Relaxed structures: amorphous Si10Te50S40

A learned potential made each cell by melting and quenching, and DFT then relaxed it at 0 K.

A cell of the glass, with its volume free (40 S, 10 Si and 50 Te atoms), relaxed in r2SCAN+rVV10:
100
Lattice="14.5631 0 0 0 14.5631 0 0 0 14.5631" pbc="T T T"
S 12.879 7.285 0
Te 1.89 1.454 0.076
S 12.391 14.196 0.182
Te 10.17 12.956 0.308
S 9.668 9.298 0.632
S 8.912 0.28 0.748
S 4.005 0.533 0.737
Te 5.293 11.056 0.723
Te 10.194 3.322 0.882
Te 12.944 3.567 0.935
Te 14.53 10.582 0.981
S 9.699 5.706 1.149
Te 6.547 7.081 1.262
Te 4.36 8.747 1.956
S 12.946 13.539 2.019
Te 4.246 4.356 2.117
Te 7.684 11.376 2.274
Te 1.536 4.844 2.418
Te 2.839 12.593 2.464
S 1.624 10.501 2.795
Te 6.988 13.958 2.961
S 7.331 4.168 3.126
Te 11.416 9.752 3.103
Si 9.016 5.411 3.161
Te 4.488 1.783 3.254
S 12.537 7.625 3.342
Te 11.856 0.338 3.812
Te 1.25 2.159 3.783
S 10.559 4.379 4.231
S 8.936 7.19 4.344
Te 0.946 13.75 4.425
S 12.956 11.028 4.51
Te 10.05 13.076 4.777
Te 13.5 3.338 4.892
Te 5.19 13.123 4.941
Te 4.748 9.33 5.017
Te 1.571 6.141 5.154
Te 4.287 6.592 5.221
S 12.373 7.204 5.345
Si 10.5 6.172 5.395
Te 7.737 3.03 5.453
Te 5.027 2.829 5.912
S 11.718 11.712 5.976
S 8.101 10.403 6.438
S 2.325 13.372 6.395
S 1.449 9.944 6.575
S 10.672 2.068 6.69
S 6.635 13.323 6.916
S 14.001 2.999 7.253
S 10.335 5.571 7.418
S 7.369 7.172 7.621
S 4.827 9.619 7.579
Si 1.454 11.792 7.559
S 0.88 6.562 7.749
Si 6.866 9.237 7.77
Te 8.473 1.429 8.005
Te 14.396 8.65 8.005
Si 12.17 2.277 8.122
S 10.63 8.859 8.134
Si 9.23 10.461 8.256
Te 5.623 0.477 8.388
S 14.169 12.425 8.42
Si 9.352 7.151 8.524
Te 3.747 4.619 8.695
S 10.053 12.347 8.7
S 12.449 0.48 9.264
S 1.546 0.807 9.294
S 2.682 12.038 9.308
Te 7.991 3.866 9.658
S 7.695 9.889 9.653
Si 1.033 13.344 9.747
S 11.625 3.584 9.757
Te 6.201 12.852 10.249
Te 5.339 3.128 10.388
S 9.342 6.526 10.496
Te 2.052 5.857 10.592
Te 12.678 7.332 10.793
Si 12.171 1.836 10.871
Te 0.325 8.987 10.91
Te 4.211 9.445 10.918
Te 11.041 11.598 10.875
Si 0.98 1.024 11.334
S 14.025 2.405 11.831
Te 5.66 7.258 11.771
S 0.463 13.544 11.78
S 10.8 1.164 12.261
S 2.626 1.888 12.348
Te 8.769 12.313 12.359
Te 7.289 0.916 12.625
Te 9.236 3.314 12.577
Te 5.076 13.625 12.627
Te 3.536 5.766 12.867
Te 2.932 10.615 13.089
Te 13.169 5.315 13.162
Te 11.204 8.666 13.286
S 12.358 10.681 13.333
S 7.207 4.663 13.381
Te 7.684 8.55 13.834
Te 1.07 8.638 13.909
Te 5.745 2.824 14.032

A cell of the glass, with its volume free (40 S, 10 Si and 50 Te atoms), relaxed in r2SCAN+rVV10:
100
Lattice="14.6117 0 0 0 14.6117 0 0 0 14.6117" pbc="T T T"
S 9.276 2.967 0.097
S 13.729 13.946 0.253
S 1.595 11.048 0.421
Te 3.183 3.453 0.596
S 12.819 2.865 0.936
S 11.376 5.759 0.901
Te 7.945 8.08 1
Te 9.629 0.753 1.143
S 0.324 5.781 1.232
Te 1.238 13.287 1.311
Si 13.146 4.847 1.735
Te 10.381 9.338 2.027
Te 0.553 9.454 1.953
Te 4.667 12.776 1.952
Te 5.608 1.808 2.095
Te 4.512 5.507 2.09
Te 1.402 2.24 2.414
S 6.443 4.045 2.511
Te 12.567 11.639 2.628
Te 7.925 0.779 3.357
Te 6.874 7.256 3.386
Te 10.089 12.828 3.491
S 9.815 3.956 3.621
Te 6.134 11.306 3.842
S 13.252 4.75 3.889
S 12.389 1.407 3.958
Te 11.155 7.69 4.014
Te 4.588 9.043 4.062
Si 11.718 3.37 4.409
S 2.407 10.693 4.462
Te 2.983 2.102 4.626
Te 3.08 13.928 4.821
Te 13.739 12.123 5.141
S 1.58 7.358 5.334
Te 10.876 0.069 5.392
S 10.082 9.274 5.621
S 13.857 9.761 5.598
Si 9.376 4.028 5.695
Si 1.358 9.493 5.794
S 5.104 4.856 5.922
Te 5.578 13.77 6.052
S 7.867 2.66 6.323
S 8.494 5.836 6.415
S 11.3 3.596 6.496
S 1.725 4.41 6.739
Te 0.436 0.596 6.904
Si 6.95 4.465 6.934
Te 7.832 10.912 6.991
S 5.289 1.112 7.581
Si 10.832 8.993 7.584
Te 1.502 6.809 7.674
S 12.215 7.334 7.739
S 1.951 9.537 7.822
Si 4.427 4.873 7.939
Te 8.724 13.494 8.009
Te 0.151 12.75 8.146
S 2.784 3.531 8.259
S 11.787 10.763 8.38
S 3.759 6.824 8.517
Te 5.7 10.107 8.568
Te 2.858 12.153 8.67
Te 13.956 2.28 8.848
S 9.689 1.317 8.952
S 6.255 4.523 8.967
S 9.362 8.265 8.951
Si 10.916 6.855 9.375
S 5.308 0.467 9.489
S 10.254 4.861 9.577
Te 12.238 0.443 9.915
Te 10.218 11.875 9.863
Te 2.94 14.597 10.087
Te 0.19 9.601 10.607
S 6.46 10.221 10.82
S 0.893 5.781 10.882
Te 8.709 1.748 11.068
S 11.738 7.124 11.323
Te 14.418 13.754 11.268
S 2.362 9.178 11.423
S 2.934 3.025 11.566
Te 7.354 7.977 11.586
Si 10.502 5.338 11.688
Te 0.673 3.788 12.124
S 4.091 4.564 12.217
Te 3.894 12.703 12.292
Te 7.458 13.245 12.296
Te 2.722 6.771 12.415
S 11.847 3.854 12.485
Te 10.016 14.233 12.552
Te 10.851 10.003 12.665
S 8.817 5.544 12.807
Te 13.589 10.437 13.031
S 14.233 0.559 13.302
Te 5.435 7.451 13.439
Te 6.444 1.145 13.95
Te 3.755 0.264 13.97
S 10.551 11.884 14.143
Te 7.738 11.268 14.367
Si 11.222 3.865 14.53
Te 14.16 7.889 14.484
Te 4.93 10.844 14.534

A cell of the glass, with its volume free (40 S, 10 Si and 50 Te atoms), relaxed in r2SCAN+rVV10:
100
Lattice="14.7462 0 0 0 14.7462 0 0 0 14.7462" pbc="T T T"
Te 1.673 3.23 0.168
Te 14.146 1.591 0.371
Si 12.319 9.718 0.431
Te 9.603 11.998 0.522
Te 12.935 5.354 0.578
Te 11.322 14.523 1.083
S 14.259 10.209 1.301
Te 4.866 8.133 1.403
Te 8.838 3.107 1.561
S 12.658 3.185 1.627
Te 5.227 5.155 1.641
S 7.484 13.065 1.681
Te 7.528 8.37 1.798
S 10.868 9.112 1.763
Te 6.21 2.283 1.87
Si 2.292 14.398 2.023
S 2.993 1.562 2.303
S 3.777 12.848 2.369
Te 10.439 0.833 3.487
S 0.864 13.694 3.513
Te 7.74 6.182 3.608
S 1.756 10.13 3.736
Si 2.32 12.185 3.801
Te 8.531 12.788 3.789
S 13.24 7.306 3.853
S 11.718 5.984 4.118
S 2.297 6.584 4.23
Te 12.595 12.093 4.211
S 8.148 10.427 4.436
Te 3.939 4.743 4.711
S 12.269 14.389 4.74
Te 5.13 0.058 4.821
Te 6.408 2.519 4.828
Te 9.867 7.451 4.863
S 4.842 9.071 4.915
S 14.686 4.165 5.352
Si 3.056 10.054 5.454
Si 0.845 6.077 5.671
S 14.102 7.643 5.713
S 3.222 12.172 5.735
Te 11.028 10.886 6.119
Te 6.598 10.144 6.338
Te 5.605 6.02 6.559
S 6.236 13.906 6.771
S 2.268 2.193 7.167
Si 0.86 3.815 7.244
S 2.24 9.176 7.205
Te 10.742 1.792 7.264
Te 9.05 3.926 7.29
S 1.605 5.766 7.652
Te 11.081 6.419 7.659
Te 0.142 10.587 7.707
S 14.558 14.419 7.705
Te 6.804 2.254 7.871
Te 12.254 12.097 8.364
Te 4.388 13.667 8.354
Si 0.84 1.372 8.509
Te 8.562 11.617 8.512
Te 5.227 4.393 8.724
S 14.352 3.075 8.797
Te 4.66 9.931 8.92
Te 8.933 7.447 9.148
S 1.388 11.785 9.471
S 12.308 5.537 9.628
Si 0.357 13.639 9.62
Te 10.887 10.176 9.836
Te 10.389 0.809 9.881
S 4.863 0.501 10.023
S 13.014 8.685 10.034
Te 4.402 7.419 10.112
S 1.556 0.509 10.322
Te 6.879 10.786 10.496
Te 7.968 5.385 10.763
S 2.137 7.735 10.892
S 12.241 7.08 10.967
S 13.517 13.329 11.04
Te 12.689 0.874 11.326
Te 6.859 14.178 11.356
Te 6.989 2.027 12.367
Te 9.341 13.267 12.636
Te 9.871 4.906 12.679
Si 2.388 8.915 12.669
S 4.378 9.644 12.664
S 0.834 10.369 12.695
Te 4.356 4.865 12.752
Te 8.941 8.769 12.797
S 0.7 4.529 12.919
S 13.442 4.438 13.108
Te 3.656 13.461 13.266
Te 4.161 2.176 13.387
S 13.09 8.161 13.858
S 11.715 11.285 13.908
S 6.272 5.266 14.147
Te 9.253 1.157 14.198
S 7.81 10.242 14.234
Si 0.171 9.161 14.331
S 1.841 7.845 14.47
Te 1.198 13.795 14.534
Te 4.242 11.077 14.64
Te 9.777 6.892 14.696

A cell of the glass, with its volume free (40 S, 10 Si and 50 Te atoms), relaxed in r2SCAN+rVV10:
100
Lattice="14.6246 0 0 0 14.6246 0 0 0 14.6246" pbc="T T T"
Te 3.003 0.607 0.176
Te 0.227 0.627 0.467
Te 3.974 6.823 0.471
Te 3.244 10.883 0.77
Te 9.125 7.131 1.048
Te 5.976 10.403 0.966
Te 4.162 4.198 1.241
Te 1.257 7.14 1.19
S 6.291 13.898 1.955
Te 11.811 1.638 2.189
Te 10.235 3.96 2.242
Te 12.213 5.885 2.264
Te 13.672 9.618 2.342
Te 11.384 11.346 2.4
Te 0.369 13.32 2.402
S 6.246 4.013 2.524
Te 1.151 3.433 3.179
Te 6.625 11.714 3.249
S 6.734 7.258 3.316
S 5.54 0.461 3.373
Te 1.112 6.164 3.719
S 3.672 8.905 3.724
S 1.326 0.103 4.12
Si 6.223 5.371 4.16
Te 13.426 2.301 4.31
S 9.15 13.856 4.434
Te 3.6 13.79 4.507
S 14.196 9.654 4.723
Te 5.806 8.92 4.913
S 1.139 11.013 4.913
Te 8.189 1.398 4.962
Te 11.997 5.268 5.205
S 11.268 7.656 5.434
S 4.528 5.358 5.458
Si 2.807 9.766 5.492
S 10.353 2.291 5.63
S 7.694 4.651 5.565
S 12.247 13.593 5.79
Si 10.171 13.312 6.249
Te 1.446 3.083 6.463
S 4.205 10.919 6.473
S 2.071 8.119 6.624
Te 3.953 0.766 6.656
Te 7.414 11.42 6.749
S 9.739 7.636 6.776
S 9.849 11.278 6.786
Si 6.049 4.952 6.915
Te 14.301 5.301 6.886
Te 13.262 11.821 7.138
Si 10.523 1.649 7.637
S 9.531 14.432 7.967
S 12.595 1.575 8.217
S 5.706 3.378 8.297
S 6.417 6.535 8.297
Te 1.696 14.185 8.539
Te 10.873 6.825 8.782
Te 2.605 5.687 8.943
S 12.654 8.341 8.935
Te 2.929 8.562 8.938
S 1.122 10.195 8.984
S 9.852 3.101 9.056
Te 6.678 12.591 9.103
Te 1.349 2.214 9.281
S 12.586 12.302 9.319
Si 5.984 4.98 9.75
Si 11.805 2.723 9.822
Te 6.893 10.024 10.119
S 12.906 4.487 10.373
Te 14.353 13.546 10.562
S 4.119 5.428 10.779
S 4.593 14.609 10.99
S 8.024 1.107 11.165
S 7.324 4.572 11.236
Te 9.45 9.86 11.262
Te 8.451 7.113 11.37
Te 1.253 11.09 11.357
S 10.332 13.217 11.392
Te 12.908 9.237 11.462
Te 14.557 7.007 11.613
S 11.831 1.774 11.744
Te 2.717 1.896 12.037
Te 2.395 8.362 12.005
Si 6.281 0.328 12.136
Te 4.962 10.099 12.136
Si 12.439 3.736 12.333
Si 8.887 14.283 12.467
S 7.145 13.118 12.882
Te 12.082 12.505 12.986
Te 1.49 4.192 13.052
S 10.652 4.57 13.153
Te 3.572 12.811 13.41
Te 7.079 7.607 13.746
S 5.881 1.616 13.827
S 13.846 3.837 13.905
S 13.952 9.464 13.933
Te 11.298 6.779 13.986
S 0.053 11.343 13.968
S 9.528 0.426 14.387
Te 8.105 2.374 14.453
Te 10.443 10.734 14.556

A cell of the glass, with its volume free (40 S, 10 Si and 50 Te atoms), relaxed in r2SCAN+rVV10:
100
Lattice="14.6122 0 0 0 14.6122 0 0 0 14.6122" pbc="T T T"
S 10.151 13.718 0.02
S 13.55 7.074 0.14
S 2.442 7.654 0.055
Te 4.327 11.442 0.082
Si 13.218 9.183 0.342
Te 13.792 0.704 0.445
S 14.062 3.576 0.435
Te 6.22 9.47 0.539
Te 8.251 11.395 0.453
S 13.609 12.787 0.48
Te 10.259 3.735 0.721
S 11.259 9.842 0.696
S 3.24 4.194 0.805
Te 8.889 7.187 1.066
S 6.755 3.731 1.346
Si 0.664 7.66 1.257
Si 2.966 6.192 1.494
Te 2.167 13.843 1.532
S 3.857 0.964 1.755
S 0.039 9.598 1.875
Si 4.928 4.359 2.111
S 4.848 6.486 2.448
Te 8.614 1.194 2.656
S 1.289 6.361 2.814
Te 11.28 0.36 2.941
Te 12.322 3.521 2.905
Te 10.682 8.774 2.898
Te 3.812 12.005 2.87
Te 8.253 5.395 3.206
S 1.093 2.547 3.299
S 12.628 5.98 3.388
Si 3.126 1.885 3.507
Te 6.89 13.818 3.488
Te 8.94 10.971 3.62
Te 6.449 9.692 3.93
S 4.555 3.389 4.009
S 14.274 13.878 4.308
Si 0.761 1.055 4.781
S 9.56 6.821 4.857
Te 1.609 10.651 4.988
S 11.041 3.586 5.058
Si 11.398 5.694 5.102
Te 3.447 8.532 5.121
S 2.815 0.651 5.244
S 11.023 0.074 5.394
Te 8.011 2.398 5.91
Si 13.06 14.518 5.986
Te 14.092 9.072 6.092
Te 6.447 0.09 6.164
S 14.063 1.8 6.286
Te 6.645 10.656 6.633
Te 3.233 5.001 6.678
Te 0.527 5.368 6.89
S 12.163 6.363 6.928
Te 9.14 13.104 7.376
Te 4.62 8.968 7.537
Te 2.427 12.381 7.498
S 0.686 7.687 7.644
Te 11.474 11.485 7.573
Te 6.656 3.82 7.783
Te 8.266 6.818 7.828
S 13.123 13.432 7.777
Te 10.821 4.419 8.348
Te 9.392 9.335 8.494
S 4.005 5.156 9.008
Te 0.865 10.657 9.053
S 7.562 12.393 9.143
S 12.84 3.528 9.234
Te 1.006 0.694 9.359
S 9.595 2.399 9.487
S 2.127 2.805 9.451
S 2.929 13.91 9.469
Te 7.225 0.179 9.74
S 7.798 3.148 9.982
Te 6.532 7.15 9.989
Te 11.634 8.805 10.147
Te 2.375 6.453 10.345
Te 11.528 14.398 11.02
Te 13.391 5.09 11.107
S 3.702 8.1 11.205
Si 2.915 2.922 11.471
Te 10.956 6.49 11.495
Te 2.193 10.656 11.45
S 4.997 2.69 11.637
Te 5.428 11.465 11.673
S 12.223 12.202 11.724
Te 5.2 0.08 11.932
Te 14.378 1.016 12.14
Te 8.15 7.877 12.111
S 2.46 4.898 12.235
Te 8.181 11.556 12.196
S 1.153 12.729 12.356
S 2.122 1.51 12.833
Te 9.085 14.486 12.751
S 8.817 3.922 13.041
S 13.826 9.918 13.057
Si 13.875 12.082 13.115
Te 12.33 3.241 13.507
Te 7.286 5.58 13.727
S 6.463 0.149 13.851

A cell of the glass, with its volume free (40 S, 10 Si and 50 Te atoms), relaxed in r2SCAN+rVV10:
100
Lattice="14.7408 0 0 0 14.7408 0 0 0 14.7408" pbc="T T T"
Te 0.02 1.122 0.106
S 8.704 0.53 0.336
S 2.088 5.482 0.432
Te 4.58 6.13 0.49
Te 7.578 2.583 0.906
S 3.712 11.789 1.24
S 14.651 3.085 1.534
S 3.363 2.317 1.632
Si 1.905 3.858 1.749
Te 0.235 8.534 1.66
Te 0.463 13.68 1.746
Si 5.631 12.609 1.764
Te 4.543 8.44 2.003
Te 8.497 8.26 2.057
Te 11.397 8.01 2.155
Te 11.782 11.205 2.583
S 5.513 14.493 2.765
Te 10.79 4.143 2.858
Te 12.719 13.971 3.001
S 6.692 11.543 3.271
Te 0.21 10.672 3.396
Si 3.313 2.615 3.757
S 2.239 4.443 3.824
S 2.514 10.414 4.247
Te 9.066 2.574 4.289
S 10.121 0.422 4.444
Si 5.979 13.223 4.414
S 5.316 2.49 4.492
S 13.636 1.977 4.559
Te 5.408 8.161 4.634
S 2.354 0.954 4.706
Te 12.586 5.082 4.743
Te 11.479 7.691 4.915
Te 5.913 4.716 5.241
S 11.605 10.733 5.272
S 10.276 12.255 5.629
Si 0.557 1.438 5.73
S 4.326 12.741 5.664
S 3.487 7.404 5.904
S 0.207 8.464 5.881
S 7.294 14.017 5.884
Si 2.235 9.16 5.952
Te 12.968 13.397 6.193
Te 11.678 1.481 6.302
Te 7.762 9.878 6.577
Te 0.496 6.223 6.749
S 0.414 14.255 6.71
Te 9.905 5.841 7.06
Si 5.56 13.686 7.094
S 0.835 2.935 7.258
S 2.639 10.455 7.579
S 4.796 0.771 7.886
Te 7.701 7.529 7.908
Te 9.418 11.719 7.902
Te 5.736 4.298 7.959
Te 7.789 2.515 8.424
Te 13.427 2.589 8.397
S 10.532 0.565 8.471
S 13.842 6.349 8.639
S 5.766 12.591 8.921
Te 12.054 13.524 9.149
Te 9.642 4.336 9.363
S 13.853 11.021 9.374
Te 10.712 8.435 9.623
Te 2.592 9.11 9.602
Si 4.866 14.363 9.681
Te 2.889 5.564 9.901
Te 2.291 2.918 10.154
S 2.901 14.237 10.481
Te 14.014 0.249 10.555
Te 8.444 9.87 10.641
Te 0.474 6.831 10.687
Te 0.875 11.489 10.934
Te 12.656 9.51 11.153
S 5.85 0.409 11.407
Te 6.769 3.762 11.811
Te 9.472 12.167 11.754
Te 13.843 4.6 11.883
Si 3.815 0.525 12.115
S 6.304 6.119 12.195
S 14.261 13.191 12.21
S 10.317 6.215 12.275
S 4.122 11.239 12.359
S 2.945 2.433 12.47
Te 9.994 0.844 13.046
S 2.085 8.325 13.015
Te 4.412 8.979 13.405
Te 11.603 7.802 13.529
S 5.893 2.887 13.888
Te 0.524 9.938 13.873
Te 11.701 2.75 14.031
Te 9.624 4.65 14.043
S 7.161 6.54 14.033
S 3.41 14.341 13.976
Te 8.274 8.991 14.144
Si 4.394 12.45 14.06
Te 13.695 5.998 14.216
Te 9.699 11.698 14.513
S 6.469 12.707 14.558
S 12.051 11.368 14.723
